Relaxed structures: F-43m SiGe(110) on Pm-3m LaAlO3(110)

1 cell of SiGe(110) on 1 of LaAlO3(110), with [1-10] along [001]; the film is strained by −3.5% and −3.5% in the plane and +2.5% along its normal. The learned potential PET-MAD placed the film on the substrate, for up to three pairs of terminations. DFT then relaxed up to 6 Å on each side of the interface, with the rest of the substrate held and the rest of the film rigid, and the same atoms of each slab alone.

The interface (Al7Ge12H2La7O21Si12), relaxed in r2SCAN+rVV10:
61
Lattice="3.7748 0 0 0 5.3384 0 0 0 56" pbc="T T F"
O 1.888 4.324 6.51
O 0.001 2.528 7.411
La 0.001 5.275 7.475
Al 1.889 2.824 7.584
O 1.889 1.278 8.719
O 1.887 3.895 9.036
O 0 0.019 10.195
Al 1.888 0.003 10.194
La 3.773 2.647 10.22
O 1.888 1.38 11.488
O 1.89 4.064 11.602
La 0 0 12.87
O 0 2.669 12.87
Al 1.887 2.669 12.87
O 1.887 1.335 14.205
O 1.887 4.004 14.205
O 0 0 15.54
Al 1.887 0 15.54
La 0 2.669 15.54
O 1.887 1.335 16.874
O 1.887 4.004 16.874
La 0 0 18.209
O 0 2.669 18.209
Al 1.887 2.669 18.209
O 1.887 4.054 19.493
O 1.887 1.388 19.614
O 0 0.026 20.865
La 0 2.664 20.858
Al 1.887 5.326 20.896
O 1.887 3.91 22.095
O 1.888 1.152 22.436
O 0 2.647 23.357
Al 1.887 2.693 23.434
La 0 5.221 23.626
O 1.888 3.967 24.782
Ge 0.003 1.657 26.172
Si 1.89 3.103 26.308
Ge 1.89 4.486 28.248
Si 0.003 0.537 28.262
Si 1.89 3.192 30.249
Ge 0.003 1.811 30.26
Si 0.003 0.526 32.25
Ge 1.891 4.48 32.251
Ge 0.003 1.811 34.254
Si 1.89 3.195 34.253
Si 0.003 0.526 36.256
Ge 1.891 4.48 36.257
Ge 0.003 1.811 38.26
Si 1.89 3.195 38.259
Si 0.003 0.526 40.262
Ge 1.891 4.48 40.263
Ge 0.003 1.811 42.266
Si 1.89 3.195 42.266
Si 0.003 0.526 44.265
Ge 1.892 4.481 44.261
Ge 0.005 1.812 46.26
Si 1.893 3.205 46.266
Si 0.005 0.536 48.261
Ge 1.892 4.5 48.25
H 0.005 1.477 49.418
H 1.894 3.544 49.453

The strained slab of F-43m SiGe(110) alone (Ge12H2Si12), relaxed in r2SCAN+rVV10:
26
Lattice="3.7748 0 0 0 5.3384 0 0 0 38.4" pbc="T T F"
Ge 0.002 1.511 7.406
Si 1.89 2.707 8.231
Si 0.004 0.56 9.691
Ge 1.891 4.474 9.799
Ge 0.003 1.793 11.757
Si 1.89 3.188 11.813
Si 0.001 0.531 13.792
Ge 1.889 4.485 13.793
Ge 0.002 1.816 15.796
Si 1.889 3.2 15.795
Si 0.001 0.531 17.798
Ge 1.889 4.485 17.799
Ge 0.002 1.816 19.802
Si 1.889 3.2 19.802
Si 0.001 0.531 21.805
Ge 1.889 4.485 21.805
Ge 0.002 1.816 23.809
Si 1.889 3.2 23.808
Si 0.002 0.532 25.808
Ge 1.89 4.486 25.803
Ge 0.004 1.817 27.802
Si 1.891 3.211 27.808
Si 0.003 0.541 29.803
Ge 1.89 4.505 29.792
H 0.003 1.482 30.96
H 1.893 3.549 30.995
